Relaxed structures from a DFT study of interstitial O at the (112)[1-10] symmetric tilt grain boundary in C11b MoSi2

They can include metastable forms and reference structures, such as a clean host or a free molecule. Learned potentials proposed many of the starting structures, and made any amorphous part.

A periodic cell (Mo56OSi112), relaxed in r2SCAN with the first 20 atoms held:
169
Lattice="9.056 0 0 4.528 9.0347 0 0 0 28.2001" pbc="T T T"
Mo 1.132 0.516 0
Mo 5.66 0.516 0
Mo 5.66 5.033 0
Mo 10.188 5.033 0
Si 3.396 4.014 1.13
Si 7.924 4.014 1.13
Si 7.924 8.532 1.13
Si 12.452 8.532 1.13
Si 5.66 2.734 1.343
Si 10.188 2.734 1.343
Si 5.66 7.251 1.343
Si 10.188 7.251 1.343
Si 5.66 2.734 26.857
Si 10.188 2.734 26.857
Si 5.66 7.251 26.857
Si 10.188 7.251 26.857
Si 3.396 4.014 27.07
Si 7.924 4.014 27.07
Si 7.924 8.532 27.07
Si 12.452 8.532 27.07
Mo 3.386 1.692 2.196
Mo 7.914 1.692 2.196
Mo 3.386 6.209 2.195
Mo 7.914 6.209 2.195
Si 1.121 0.556 2.737
Si 5.649 0.556 2.737
Si 5.649 5.074 2.736
Si 10.177 5.074 2.737
Si 3.38 3.954 3.548
Si 7.909 3.954 3.547
Si 7.909 8.472 3.549
Si 12.437 8.471 3.548
Mo 5.644 2.818 4.079
Mo 10.172 2.818 4.081
Mo 5.644 7.335 4.081
Mo 10.171 7.335 4.081
Si 3.377 1.698 4.732
Si 7.905 1.698 4.73
Si 3.377 6.216 4.731
Si 7.905 6.216 4.732
Si 1.111 0.548 5.399
Si 5.639 0.547 5.399
Si 5.638 5.066 5.394
Si 10.166 5.065 5.397
Mo 3.371 3.949 6.073
Mo 7.9 3.949 6.074
Mo 7.901 8.468 6.076
Mo 12.427 8.467 6.074
Si 5.633 2.828 6.681
Si 10.163 2.829 6.688
Si 5.634 7.348 6.687
Si 10.162 7.345 6.686
Si 3.368 1.679 7.382
Si 7.897 1.675 7.369
Si 3.367 6.198 7.377
Si 7.893 6.199 7.38
Mo 1.099 0.56 7.997
Mo 5.635 0.559 7.997
Mo 5.629 5.079 7.982
Mo 10.155 5.076 7.995
Si 3.356 3.964 8.663
Si 7.891 3.961 8.659
Si 7.892 8.482 8.671
Si 12.42 8.48 8.668
Si 5.617 2.811 9.298
Si 10.158 2.809 9.339
Si 5.625 7.327 9.338
Si 10.15 7.325 9.334
Mo 3.357 1.681 9.989
Mo 7.884 1.691 10.002
Mo 3.356 6.21 9.985
Mo 7.887 6.206 9.988
Si 1.096 0.549 10.534
Si 5.638 0.553 10.543
Si 5.607 5.064 10.515
Si 10.156 5.067 10.532
Si 3.361 3.972 11.322
Si 7.886 3.985 11.276
Si 12.399 8.438 11.328
Si 7.891 8.452 11.327
Mo 5.525 2.827 11.807
Mo 10.157 2.818 11.882
Mo 5.625 7.343 11.882
Mo 10.155 7.291 11.87
Si 8.076 1.632 12.63
Si 3.358 1.793 12.753
Si 3.368 6.294 12.757
Si 7.887 6.264 12.768
Si 5.621 5.034 12.949
Si 5.484 0.396 12.951
Si 1.197 0.471 12.991
Si 10.171 4.998 12.988
O 6.871 2.534 13.354
Mo 3.405 4.003 14.106
Mo 7.91 8.508 14.107
Mo 12.45 8.534 14.093
Mo 8.011 4.028 14.241
Si 5.724 0.527 15.227
Si 5.694 5.012 15.225
Si 1.162 0.502 15.258
Si 10.252 5.028 15.26
Si 3.44 1.786 15.47
Si 3.428 6.304 15.454
Si 7.962 6.294 15.46
Si 8.005 1.751 15.623
Mo 10.241 2.824 16.34
Mo 5.69 7.338 16.313
Mo 10.232 7.362 16.319
Mo 5.699 2.836 16.356
Si 3.436 3.968 16.869
Si 7.967 3.981 16.883
Si 7.961 8.476 16.856
Si 12.489 8.464 16.887
Si 1.176 0.558 17.683
Si 5.69 0.561 17.673
Si 5.696 5.085 17.672
Si 10.224 5.087 17.677
Mo 3.43 1.696 18.21
Mo 7.963 1.697 18.225
Mo 3.429 6.218 18.212
Mo 7.959 6.223 18.219
Si 5.69 2.82 18.872
Si 10.224 2.821 18.872
Si 5.692 7.333 18.862
Si 10.219 7.339 18.863
Si 3.427 3.968 19.531
Si 7.955 3.972 19.536
Si 7.955 8.487 19.528
Si 12.483 8.485 19.534
Mo 1.16 0.567 20.208
Mo 5.69 0.567 20.208
Mo 5.688 5.084 20.207
Mo 10.217 5.084 20.206
Si 3.423 1.686 20.82
Si 7.951 1.685 20.834
Si 3.423 6.204 20.819
Si 7.951 6.207 20.82
Si 5.684 2.835 21.513
Si 10.212 2.835 21.514
Si 5.684 7.352 21.512
Si 10.212 7.353 21.513
Mo 3.418 3.955 22.126
Mo 7.946 3.956 22.129
Mo 7.946 8.473 22.126
Mo 12.474 8.472 22.128
Si 1.153 0.552 22.803
Si 5.68 0.553 22.802
Si 5.68 5.07 22.803
Si 10.208 5.07 22.803
Si 3.414 1.703 23.468
Si 7.942 1.703 23.47
Si 3.413 6.219 23.468
Si 7.942 6.22 23.468
Mo 5.675 2.821 24.121
Mo 10.203 2.821 24.121
Mo 5.675 7.339 24.12
Mo 10.203 7.339 24.12
Si 3.41 3.957 24.651
Si 7.938 3.958 24.653
Si 7.938 8.474 24.651
Si 12.466 8.474 24.652
Si 1.143 0.558 25.462
Si 5.67 0.558 25.462
Si 5.671 5.076 25.462
Si 10.199 5.076 25.462
Mo 3.406 1.693 26.005
Mo 7.934 1.693 26.006
Mo 3.406 6.21 26.005
Mo 7.934 6.21 26.006

A periodic cell (Mo56OSi112), relaxed in r2SCAN with the first 20 atoms held:
169
Lattice="9.056 0 0 4.528 9.0347 0 0 0 28.2001" pbc="T T T"
Mo 1.132 0.516 0
Mo 5.66 0.516 0
Mo 5.66 5.033 0
Mo 10.188 5.033 0
Si 3.396 4.014 1.13
Si 7.924 4.014 1.13
Si 7.924 8.532 1.13
Si 12.452 8.532 1.13
Si 5.66 2.734 1.343
Si 10.188 2.734 1.343
Si 5.66 7.251 1.343
Si 10.188 7.251 1.343
Si 5.66 2.734 26.857
Si 10.188 2.734 26.857
Si 5.66 7.251 26.857
Si 10.188 7.251 26.857
Si 3.396 4.014 27.07
Si 7.924 4.014 27.07
Si 7.924 8.532 27.07
Si 12.452 8.532 27.07
Mo 3.395 1.692 2.202
Mo 7.923 1.692 2.201
Mo 3.396 6.21 2.201
Mo 7.923 6.21 2.202
Si 1.131 0.559 2.742
Si 5.659 0.558 2.742
Si 5.66 5.076 2.742
Si 10.187 5.076 2.743
Si 3.395 3.957 3.554
Si 7.923 3.957 3.554
Si 7.923 8.474 3.554
Si 12.451 8.473 3.553
Mo 5.659 2.822 4.09
Mo 10.187 2.822 4.09
Mo 5.659 7.339 4.091
Mo 10.187 7.339 4.09
Si 3.395 1.702 4.739
Si 7.923 1.702 4.738
Si 3.395 6.22 4.738
Si 7.923 6.22 4.739
Si 1.131 0.552 5.407
Si 5.658 0.552 5.405
Si 5.659 5.069 5.406
Si 10.187 5.07 5.406
Mo 3.395 3.956 6.087
Mo 7.923 3.957 6.087
Mo 7.923 8.474 6.089
Mo 12.45 8.473 6.088
Si 5.658 2.836 6.696
Si 10.187 2.836 6.693
Si 5.659 7.35 6.695
Si 10.186 7.353 6.697
Si 3.394 1.687 7.387
Si 7.92 1.686 7.382
Si 3.395 6.204 7.389
Si 7.923 6.204 7.391
Mo 1.13 0.569 8.013
Mo 5.656 0.572 8.014
Mo 5.659 5.086 8.009
Mo 10.187 5.085 8.016
Si 3.398 3.973 8.681
Si 7.919 3.972 8.683
Si 7.921 8.487 8.683
Si 12.452 8.485 8.678
Si 5.657 2.821 9.344
Si 10.183 2.814 9.312
Si 5.662 7.336 9.347
Si 10.188 7.336 9.348
Mo 3.374 1.714 10.014
Mo 7.934 1.71 10.003
Mo 3.394 6.215 10.006
Mo 7.93 6.21 10.013
Si 1.134 0.578 10.544
Si 5.655 0.565 10.536
Si 5.66 5.082 10.544
Si 10.187 5.07 10.545
Si 3.402 3.967 11.349
Si 7.926 8.478 11.345
Si 12.458 8.466 11.329
Si 7.911 3.963 11.36
Mo 5.649 2.826 11.881
Mo 5.672 7.331 11.88
Mo 10.194 7.363 11.883
Mo 10.2 2.833 12.001
Si 7.832 1.725 12.659
Si 3.416 1.785 12.754
Si 3.436 6.32 12.761
Si 7.931 6.294 12.761
Si 1.131 0.46 12.96
Si 5.629 0.509 12.972
Si 5.671 5.026 12.986
Si 10.263 5.123 12.97
O 9.743 2.775 14.099
Mo 8.027 3.946 14.103
Mo 3.456 4.023 14.1
Mo 7.895 8.543 14.1
Mo 12.497 8.565 14.1
Si 1.129 0.461 15.239
Si 5.628 0.51 15.227
Si 5.669 5.027 15.214
Si 10.26 5.125 15.229
Si 3.415 1.786 15.446
Si 3.434 6.32 15.439
Si 7.93 6.294 15.439
Si 7.831 1.725 15.541
Mo 10.197 2.834 16.197
Mo 5.648 2.827 16.319
Mo 5.671 7.331 16.32
Mo 10.193 7.364 16.316
Si 7.91 3.963 16.842
Si 3.401 3.967 16.85
Si 7.925 8.478 16.855
Si 12.458 8.466 16.871
Si 1.133 0.578 17.656
Si 5.654 0.566 17.664
Si 5.659 5.083 17.656
Si 10.186 5.07 17.654
Mo 3.373 1.714 18.186
Mo 7.933 1.71 18.197
Mo 3.393 6.216 18.194
Mo 7.93 6.21 18.187
Si 5.656 2.821 18.856
Si 10.183 2.814 18.888
Si 5.661 7.337 18.853
Si 10.188 7.336 18.851
Si 3.397 3.973 19.518
Si 7.919 3.972 19.517
Si 7.921 8.487 19.517
Si 12.451 8.485 19.522
Mo 1.129 0.569 20.187
Mo 5.656 0.572 20.186
Mo 5.659 5.086 20.191
Mo 10.187 5.085 20.184
Si 3.393 1.687 20.813
Si 7.92 1.686 20.818
Si 3.395 6.204 20.811
Si 7.923 6.204 20.809
Si 5.658 2.837 21.504
Si 10.186 2.836 21.507
Si 5.658 7.35 21.505
Si 10.186 7.353 21.502
Mo 3.394 3.957 22.113
Mo 7.923 3.957 22.113
Mo 7.922 8.474 22.11
Mo 12.449 8.474 22.112
Si 1.13 0.552 22.793
Si 5.658 0.552 22.795
Si 5.659 5.069 22.794
Si 10.186 5.07 22.794
Si 3.395 1.702 23.461
Si 7.922 1.702 23.462
Si 3.394 6.22 23.461
Si 7.923 6.22 23.461
Mo 5.659 2.822 24.11
Mo 10.187 2.822 24.11
Mo 5.659 7.339 24.109
Mo 10.187 7.339 24.109
Si 3.395 3.957 24.646
Si 7.923 3.957 24.646
Si 7.923 8.474 24.646
Si 12.451 8.473 24.647
Si 1.131 0.559 25.458
Si 5.659 0.559 25.458
Si 5.659 5.076 25.457
Si 10.187 5.076 25.457
Mo 3.396 1.692 25.998
Mo 7.923 1.692 25.998
Mo 3.396 6.21 25.998
Mo 7.923 6.21 25.998

A periodic cell (Mo56OSi112), relaxed in r2SCAN with the first 20 atoms held:
169
Lattice="9.056 0 0 4.528 9.0347 0 0 0 28.2001" pbc="T T T"
Mo 1.132 0.516 0
Mo 5.66 0.516 0
Mo 5.66 5.033 0
Mo 10.188 5.033 0
Si 3.396 4.014 1.13
Si 7.924 4.014 1.13
Si 7.924 8.532 1.13
Si 12.452 8.532 1.13
Si 5.66 2.734 1.343
Si 10.188 2.734 1.343
Si 5.66 7.251 1.343
Si 10.188 7.251 1.343
Si 5.66 2.734 26.857
Si 10.188 2.734 26.857
Si 5.66 7.251 26.857
Si 10.188 7.251 26.857
Si 3.396 4.014 27.07
Si 7.924 4.014 27.07
Si 7.924 8.532 27.07
Si 12.452 8.532 27.07
Mo 3.396 1.696 2.193
Mo 7.924 1.695 2.195
Mo 3.396 6.213 2.194
Mo 7.924 6.212 2.194
Si 1.131 0.561 2.736
Si 5.66 0.561 2.736
Si 5.66 5.079 2.736
Si 10.187 5.079 2.736
Si 3.395 3.962 3.544
Si 7.923 3.961 3.548
Si 7.923 8.477 3.545
Si 12.451 8.479 3.547
Mo 5.659 2.826 4.08
Mo 10.187 2.826 4.08
Mo 5.66 7.344 4.079
Mo 10.187 7.344 4.079
Si 3.395 1.707 4.725
Si 7.923 1.707 4.732
Si 3.395 6.227 4.729
Si 7.923 6.224 4.73
Si 1.13 0.559 5.395
Si 5.66 0.559 5.395
Si 5.659 5.078 5.396
Si 10.187 5.078 5.396
Mo 3.395 3.965 6.065
Mo 7.923 3.963 6.074
Mo 7.923 8.478 6.068
Mo 12.451 8.48 6.072
Si 5.661 2.844 6.684
Si 10.185 2.844 6.684
Si 5.658 7.36 6.686
Si 10.187 7.36 6.686
Si 3.395 1.703 7.356
Si 7.923 1.695 7.383
Si 3.395 6.215 7.377
Si 7.923 6.21 7.375
Mo 1.128 0.573 7.992
Mo 5.661 0.573 7.992
Mo 5.663 5.097 7.993
Mo 10.182 5.097 7.993
Si 3.394 3.984 8.641
Si 7.922 8.498 8.639
Si 7.922 3.979 8.671
Si 12.45 8.503 8.665
Si 5.672 2.832 9.328
Si 10.173 2.832 9.328
Si 5.653 7.345 9.337
Si 10.192 7.345 9.337
Mo 3.394 1.74 9.902
Mo 7.922 1.705 9.996
Mo 3.394 6.228 9.986
Mo 7.922 6.224 9.995
Si 1.175 0.572 10.535
Si 5.614 0.572 10.534
Si 5.67 5.094 10.535
Si 10.175 5.094 10.534
Si 3.394 4.035 11.246
Si 7.922 8.484 11.236
Si 7.922 3.982 11.34
Si 12.45 8.475 11.315
Mo 5.677 2.836 11.883
Mo 10.167 2.836 11.883
Mo 5.628 7.327 11.887
Mo 10.216 7.327 11.887
Si 3.394 2.066 12.585
O 3.394 0.429 12.698
Si 7.922 1.82 12.765
Si 3.394 6.285 12.777
Si 7.922 6.334 12.77
Si 0.922 0.492 12.958
Si 5.865 0.492 12.958
Si 5.673 5.023 12.98
Si 10.171 5.023 12.98
Mo 3.394 3.975 14.128
Mo 7.921 3.99 14.106
Mo 12.449 8.49 14.13
Mo 7.921 8.361 14.38
Si 1.176 0.474 15.212
Si 5.612 0.474 15.212
Si 5.647 4.997 15.251
Si 10.198 4.997 15.251
Si 3.395 1.744 15.527
Si 7.923 1.749 15.478
Si 7.922 6.204 15.549
Si 3.395 6.282 15.487
Mo 5.663 2.806 16.334
Mo 10.182 2.806 16.334
Mo 5.66 7.313 16.351
Mo 10.185 7.313 16.351
Si 3.395 3.933 16.878
Si 7.923 3.921 16.889
Si 7.923 8.445 16.938
Si 12.45 8.457 16.863
Si 1.124 0.538 17.667
Si 5.665 0.538 17.667
Si 5.66 5.05 17.682
Si 10.186 5.05 17.682
Mo 3.395 1.678 18.236
Mo 7.923 1.672 18.217
Mo 3.395 6.189 18.22
Mo 7.923 6.182 18.234
Si 5.659 2.794 18.87
Si 10.187 2.794 18.87
Si 5.657 7.313 18.876
Si 10.189 7.313 18.876
Si 3.395 3.947 19.536
Si 7.923 3.941 19.541
Si 7.923 8.464 19.547
Si 12.451 8.464 19.53
Mo 1.131 0.546 20.213
Mo 5.659 0.546 20.213
Mo 5.659 5.063 20.215
Mo 10.187 5.063 20.215
Si 3.395 1.671 20.829
Si 7.923 1.667 20.824
Si 3.395 6.186 20.825
Si 7.923 6.184 20.833
Si 5.66 2.817 21.517
Si 10.187 2.817 21.517
Si 5.659 7.335 21.517
Si 10.188 7.335 21.517
Mo 3.395 3.94 22.133
Mo 7.923 3.939 22.132
Mo 7.923 8.458 22.135
Mo 12.451 8.457 22.131
Si 1.131 0.54 22.805
Si 5.66 0.54 22.805
Si 5.659 5.057 22.806
Si 10.188 5.057 22.806
Si 3.396 1.692 23.472
Si 7.924 1.691 23.47
Si 3.396 6.209 23.47
Si 7.923 6.209 23.472
Mo 5.66 2.812 24.125
Mo 10.187 2.812 24.125
Mo 5.66 7.329 24.125
Mo 10.188 7.329 24.125
Si 3.396 3.949 24.654
Si 7.924 3.949 24.654
Si 7.924 8.467 24.655
Si 12.452 8.467 24.653
Si 1.132 0.553 25.464
Si 5.66 0.553 25.464
Si 5.66 5.07 25.464
Si 10.188 5.07 25.464
Mo 3.396 1.69 26.008
Mo 7.924 1.69 26.008
Mo 3.396 6.207 26.008
Mo 7.924 6.207 26.008

A periodic cell (Mo56OSi112), relaxed in r2SCAN with the first 20 atoms held:
169
Lattice="9.056 0 0 4.528 9.0347 0 0 0 28.2001" pbc="T T T"
Mo 1.132 0.516 0
Mo 5.66 0.516 0
Mo 5.66 5.033 0
Mo 10.188 5.033 0
Si 3.396 4.014 1.13
Si 7.924 4.014 1.13
Si 7.924 8.532 1.13
Si 12.452 8.532 1.13
Si 5.66 2.734 1.343
Si 10.188 2.734 1.343
Si 5.66 7.251 1.343
Si 10.188 7.251 1.343
Si 5.66 2.734 26.857
Si 10.188 2.734 26.857
Si 5.66 7.251 26.857
Si 10.188 7.251 26.857
Si 3.396 4.014 27.07
Si 7.924 4.014 27.07
Si 7.924 8.532 27.07
Si 12.452 8.532 27.07
Mo 3.409 1.691 2.197
Mo 7.937 1.691 2.197
Mo 3.409 6.209 2.197
Mo 7.937 6.209 2.197
Si 1.145 0.555 2.737
Si 5.674 0.554 2.736
Si 5.673 5.072 2.734
Si 10.202 5.072 2.737
Si 3.414 3.952 3.546
Si 7.943 3.952 3.548
Si 7.942 8.47 3.548
Si 12.47 8.47 3.55
Mo 5.68 2.816 4.081
Mo 10.208 2.816 4.084
Mo 5.679 7.334 4.083
Mo 10.208 7.333 4.084
Si 3.418 1.696 4.732
Si 7.947 1.696 4.732
Si 3.418 6.213 4.732
Si 7.947 6.213 4.732
Si 1.158 0.545 5.4
Si 5.686 0.544 5.396
Si 5.687 5.062 5.389
Si 10.213 5.062 5.4
Mo 3.424 3.947 6.073
Mo 7.953 3.947 6.075
Mo 7.954 8.465 6.076
Mo 12.48 8.464 6.082
Si 5.693 2.821 6.678
Si 10.218 2.825 6.69
Si 5.692 7.344 6.687
Si 10.218 7.34 6.688
Si 3.427 1.671 7.382
Si 7.961 1.676 7.38
Si 3.427 6.196 7.383
Si 7.962 6.197 7.377
Mo 1.172 0.552 8.002
Mo 5.691 0.553 7.995
Mo 5.696 5.075 7.982
Mo 10.228 5.075 8.002
Si 3.446 3.952 8.634
Si 7.968 3.958 8.666
Si 7.96 8.473 8.669
Si 12.487 8.476 8.675
Si 5.71 2.789 9.307
Si 10.231 2.811 9.344
Si 5.69 7.328 9.343
Si 10.229 7.329 9.341
Mo 3.433 1.697 10.007
Mo 7.991 1.682 9.969
Mo 3.433 6.181 10.017
Mo 7.967 6.216 9.983
Si 5.715 0.549 10.535
Si 1.169 0.557 10.546
Si 5.757 5.075 10.469
Si 10.201 5.088 10.547
Si 3.386 3.948 11.202
Si 7.991 3.946 11.329
Si 7.935 8.469 11.347
Si 12.48 8.461 11.34
Mo 5.782 2.725 11.807
Mo 10.232 2.82 11.902
Mo 5.682 7.305 11.891
Mo 10.193 7.356 11.886
O 4.402 4.031 12.667
Si 3.34 1.68 12.803
Si 7.931 1.774 12.76
Si 7.999 6.315 12.765
Si 5.841 5.058 12.923
Si 3.302 6.395 12.859
Si 1.102 0.463 12.983
Si 5.643 0.529 12.973
Si 10.219 5.02 12.98
Mo 7.906 3.991 14.092
Mo 7.879 8.497 14.123
Mo 12.42 8.553 14.125
Mo 3.156 4.019 14.337
Si 5.616 0.514 15.243
Si 5.516 5.042 15.2
Si 1.095 0.516 15.255
Si 10.062 5.03 15.269
Si 3.338 1.771 15.492
Si 7.878 1.798 15.474
Si 3.324 6.318 15.496
Si 7.844 6.287 15.478
Mo 5.611 2.838 16.317
Mo 10.128 2.823 16.341
Mo 5.598 7.352 16.318
Mo 10.122 7.359 16.334
Si 3.338 3.974 16.897
Si 7.861 3.967 16.863
Si 7.869 8.482 16.869
Si 12.393 8.487 16.877
Si 1.079 0.569 17.679
Si 5.61 0.572 17.672
Si 5.611 5.088 17.658
Si 10.135 5.091 17.688
Mo 3.349 1.703 18.214
Mo 7.875 1.705 18.218
Mo 3.346 6.226 18.235
Mo 7.871 6.223 18.208
Si 5.614 2.826 18.859
Si 10.141 2.823 18.875
Si 5.612 7.34 18.861
Si 10.14 7.345 18.867
Si 3.354 3.975 19.535
Si 7.88 3.975 19.527
Si 7.881 8.489 19.53
Si 12.41 8.493 19.532
Mo 1.096 0.572 20.208
Mo 5.619 0.572 20.207
Mo 5.621 5.088 20.204
Mo 10.146 5.088 20.211
Si 3.36 1.691 20.823
Si 7.886 1.692 20.821
Si 3.359 6.212 20.824
Si 7.885 6.208 20.82
Si 5.627 2.84 21.509
Si 10.155 2.838 21.513
Si 5.627 7.355 21.511
Si 10.154 7.357 21.513
Mo 3.365 3.959 22.128
Mo 7.893 3.959 22.127
Mo 7.893 8.477 22.127
Mo 12.421 8.477 22.128
Si 1.104 0.556 22.802
Si 5.633 0.557 22.801
Si 5.632 5.073 22.8
Si 10.16 5.073 22.804
Si 3.372 1.705 23.468
Si 7.9 1.706 23.468
Si 3.372 6.223 23.468
Si 7.9 6.223 23.467
Mo 5.639 2.824 24.12
Mo 10.167 2.824 24.122
Mo 5.639 7.341 24.12
Mo 10.167 7.341 24.121
Si 3.377 3.959 24.652
Si 7.904 3.96 24.651
Si 7.904 8.476 24.651
Si 12.433 8.477 24.652
Si 1.118 0.56 25.461
Si 5.646 0.56 25.46
Si 5.646 5.078 25.46
Si 10.174 5.078 25.461
Mo 3.383 1.694 26.006
Mo 7.911 1.694 26.006
Mo 3.383 6.212 26.007
Mo 7.911 6.211 26.006

A periodic cell (Mo56OSi112), relaxed in r2SCAN with the first 20 atoms held:
169
Lattice="9.056 0 0 4.528 9.0347 0 0 0 28.2001" pbc="T T T"
Mo 1.132 0.516 0
Mo 5.66 0.516 0
Mo 5.66 5.033 0
Mo 10.188 5.033 0
Si 3.396 4.014 1.13
Si 7.924 4.014 1.13
Si 7.924 8.532 1.13
Si 12.452 8.532 1.13
Si 5.66 2.734 1.343
Si 10.188 2.734 1.343
Si 5.66 7.251 1.343
Si 10.188 7.251 1.343
Si 5.66 2.734 26.857
Si 10.188 2.734 26.857
Si 5.66 7.251 26.857
Si 10.188 7.251 26.857
Si 3.396 4.014 27.07
Si 7.924 4.014 27.07
Si 7.924 8.532 27.07
Si 12.452 8.532 27.07
Mo 3.374 1.694 2.193
Mo 7.903 1.693 2.194
Mo 3.374 6.211 2.193
Mo 7.903 6.211 2.193
Si 1.109 0.558 2.74
Si 5.638 0.557 2.737
Si 5.638 5.076 2.737
Si 10.165 5.075 2.739
Si 3.363 3.958 3.547
Si 7.894 3.957 3.549
Si 7.892 8.474 3.548
Si 12.421 8.475 3.549
Mo 5.627 2.821 4.074
Mo 10.154 2.821 4.079
Mo 5.627 7.338 4.078
Mo 10.154 7.338 4.079
Si 3.357 1.701 4.73
Si 7.886 1.701 4.734
Si 3.357 6.22 4.732
Si 7.886 6.218 4.733
Si 1.087 0.552 5.401
Si 5.617 0.551 5.394
Si 5.616 5.072 5.392
Si 10.143 5.069 5.401
Mo 3.345 3.956 6.066
Mo 7.876 3.953 6.072
Mo 7.877 8.471 6.072
Mo 12.401 8.471 6.073
Si 5.607 2.832 6.671
Si 10.134 2.832 6.694
Si 10.136 7.345 6.687
Si 5.606 7.352 6.689
Si 3.332 1.687 7.371
Si 7.869 1.685 7.388
Si 3.337 6.208 7.382
Si 7.866 6.2 7.386
Mo 1.067 0.56 7.991
Mo 5.599 0.561 7.984
Mo 5.598 5.086 7.973
Mo 10.123 5.082 7.997
Si 3.317 3.978 8.664
Si 7.858 3.961 8.685
Si 7.857 8.479 8.667
Si 12.387 8.488 8.689
Si 5.579 2.82 9.251
Si 10.11 2.813 9.349
Si 5.593 7.329 9.344
Si 10.121 7.331 9.341
Mo 3.299 1.688 9.951
Mo 7.85 1.698 9.991
Mo 3.319 6.228 9.984
Mo 7.86 6.198 9.998
Si 1.052 0.553 10.54
Si 5.596 0.562 10.501
Si 5.555 5.064 10.506
Si 10.105 5.078 10.542
Si 3.292 3.998 11.309
Si 7.851 8.44 11.292
Si 7.803 3.92 11.401
Si 12.41 8.497 11.412
Mo 5.41 2.829 11.714
Mo 10.125 2.811 11.905
Mo 5.629 7.308 11.888
Mo 10.145 7.335 11.879
Si 3.298 1.795 12.722
Si 3.383 6.298 12.777
Si 7.926 6.272 12.786
Si 5.378 0.482 12.869
Si 5.68 4.95 12.945
Si 1.195 0.426 12.982
Si 8.091 1.721 12.978
Si 10.219 5.019 12.973
O 6.38 1.801 13.222
Mo 3.427 3.978 14.099
Mo 7.978 8.527 14.117
Mo 8.151 4.054 14.219
Mo 12.612 8.451 14.209
Si 5.837 0.445 15.23
Si 5.808 4.987 15.215
Si 1.232 0.488 15.269
Si 10.283 4.997 15.261
Si 3.5 1.771 15.472
Si 8.041 1.77 15.528
Si 3.497 6.248 15.477
Si 8.02 6.297 15.477
Mo 5.75 2.805 16.339
Mo 5.75 7.317 16.32
Mo 10.272 7.316 16.343
Mo 10.288 2.804 16.355
Si 3.488 3.947 16.857
Si 8.014 3.954 16.881
Si 8.013 8.461 16.867
Si 12.546 8.451 16.878
Si 1.218 0.544 17.684
Si 5.732 0.544 17.669
Si 5.739 5.062 17.664
Si 10.27 5.066 17.681
Mo 3.475 1.678 18.22
Mo 8.003 1.681 18.227
Mo 3.476 6.198 18.219
Mo 7.998 6.202 18.236
Si 5.731 2.804 18.862
Si 10.265 2.804 18.877
Si 5.734 7.317 18.863
Si 10.259 7.32 18.87
Si 3.464 3.953 19.526
Si 7.991 3.956 19.532
Si 7.991 8.472 19.528
Si 12.519 8.47 19.53
Mo 1.193 0.553 20.212
Mo 5.724 0.552 20.211
Mo 5.72 5.069 20.21
Mo 10.252 5.07 20.214
Si 3.455 1.675 20.821
Si 7.982 1.676 20.824
Si 3.455 6.192 20.821
Si 7.981 6.195 20.822
Si 5.712 2.824 21.511
Si 10.24 2.823 21.514
Si 5.711 7.34 21.512
Si 10.24 7.341 21.513
Mo 3.444 3.945 22.129
Mo 7.972 3.945 22.131
Mo 7.972 8.463 22.13
Mo 12.5 8.463 22.13
Si 1.176 0.544 22.803
Si 5.703 0.545 22.802
Si 5.703 5.062 22.801
Si 10.231 5.062 22.804
Si 3.434 1.695 23.468
Si 7.961 1.695 23.468
Si 3.434 6.213 23.468
Si 7.961 6.213 23.468
Mo 5.692 2.816 24.122
Mo 10.22 2.816 24.123
Mo 5.692 7.333 24.122
Mo 10.22 7.333 24.123
Si 3.426 3.953 24.652
Si 7.954 3.953 24.653
Si 7.954 8.47 24.652
Si 12.482 8.47 24.652
Si 1.154 0.555 25.462
Si 5.682 0.555 25.462
Si 5.682 5.072 25.462
Si 10.21 5.072 25.462
Mo 3.417 1.692 26.006
Mo 7.945 1.692 26.007
Mo 3.417 6.209 26.007
Mo 7.945 6.209 26.007
